Relaxed surfaces of Na2HgSn (Cmcm)

Miller indices refer to the conventional cell with roughly a = 9.5 Å, b = 7.6 Å, c = 6.1 Å. A slab's termination, or an adsorbate's site, needn't be the most stable one. Unless it was free, the lattice is the bulk crystal's, which may come from another functional.

A (110) slab (6 Hg, 12 Na and 6 Sn atoms), relaxed in r2SCAN:
24
Lattice="6.1764 0 0 0 6.0711 0 0 0 32.6726" pbc="T T F"
Na 0.36 4.553 7.756
Sn 3.475 4.553 8.447
Na 2.253 1.518 9.344
Hg 4.935 3.044 10.308
Hg 4.935 6.063 10.308
Na 1.888 4.553 11.31
Sn 0.329 1.518 12.051
Na 3.416 1.518 13.168
Na 5.393 4.553 13.475
Sn 2.301 4.553 14.522
Na 0.735 1.518 15.313
Hg 3.801 0 16.336
Hg 3.801 3.036 16.336
Na 0.689 4.553 17.36
Sn 5.3 1.518 18.151
Na 2.208 1.518 19.197
Na 4.185 4.553 19.505
Sn 1.095 4.553 20.622
Na 5.713 1.518 21.363
Hg 2.666 0.008 22.365
Hg 2.666 3.027 22.365
Na 5.348 4.553 23.329
Sn 4.126 1.518 24.225
Na 1.065 1.518 24.917

A (100) slab (6 Hg, 12 Na and 6 Sn atoms), relaxed in r2SCAN:
24
Lattice="6.0711 0 0 0 7.85 0 0 0 27.7969" pbc="T T F"
Na 1.518 2.588 7.624
Na 4.553 5.262 7.624
Hg 0 0 9.102
Hg 3.036 0 9.102
Sn 4.553 2.361 9.071
Sn 1.518 5.489 9.071
Na 1.518 2.755 10.891
Na 4.553 5.095 10.891
Na 4.553 1.205 12.158
Na 1.518 6.645 12.158
Sn 1.518 1.56 13.898
Hg 0 3.925 13.898
Hg 3.036 3.925 13.898
Sn 4.553 6.29 13.898
Na 4.553 1.205 15.639
Na 1.518 6.645 15.639
Na 1.518 2.755 16.905
Na 4.553 5.095 16.905
Hg 0 0 18.695
Hg 3.036 0 18.695
Sn 4.553 2.361 18.726
Sn 1.518 5.489 18.726
Na 1.518 2.588 20.173
Na 4.553 5.262 20.173

A (001) slab (6 Hg, 12 Na and 6 Sn atoms), relaxed in r2SCAN with the first 12 atoms held:
24
Lattice="6.1764 0 0 -1.1879 6.0611 0 0 0 31.5155" pbc="T T F"
Hg 0 0 11.963
Na 3.059 1.01 13.481
Na 0.403 3.196 13.481
Sn 3.492 4.242 13.481
Hg 0 0 14.999
Sn 1.497 1.819 16.517
Na 4.585 2.865 16.517
Na 1.93 5.051 16.517
Hg 0 0 18.034
Na 3.059 1.01 19.552
Na 0.403 3.196 19.552
Sn 3.492 4.242 19.552
Na 3.133 0.807 7.61
Na 0.19 3.23 7.61
Sn 3.278 3.983 7.853
Hg 4.923 5.981 8.821
Sn 1.478 1.796 10.349
Na 4.574 2.785 10.606
Na 1.853 5.024 10.606
Hg 0.053 0.065 21.045
Sn 1.59 1.932 22.399
Na 4.67 2.78 22.554
Na 1.83 5.118 22.554
Hg 4.689 5.697 24.117

A (111) slab (6 Hg, 12 Na and 6 Sn atoms), relaxed in r2SCAN with the first 8 atoms held:
24
Lattice="6.1764 0 0 1.1879 8.5788 0 0 0 27.3308" pbc="T T F"
Hg 6.176 4.296 11.699
Na 3.118 6.084 12.057
Na 0.403 0.964 12.889
Sn 3.492 0.225 13.629
Hg 6.176 6.445 13.844
Sn 1.497 4.086 14.059
Na 4.585 3.346 14.799
Na 3.059 6.805 15.631
Na 3.385 1.678 7.964
Hg 4.354 7.031 8.136
Na 1.402 5.579 8.591
Hg 6.349 2.305 9.087
Sn 4.582 4.448 9.308
Sn 2.54 8.539 9.759
Na 5.738 7.796 10.742
Na 2.993 2.536 11.42
Hg 5.054 0.056 15.988
Na 1.901 1.732 16.281
Na 6.553 5.248 17.235
Sn 3.432 4.433 17.719
Hg 4.933 2.235 18.199
Sn 1.34 8.372 18.437
Na 4.38 7.383 18.896
Na 1.66 2.535 19.524
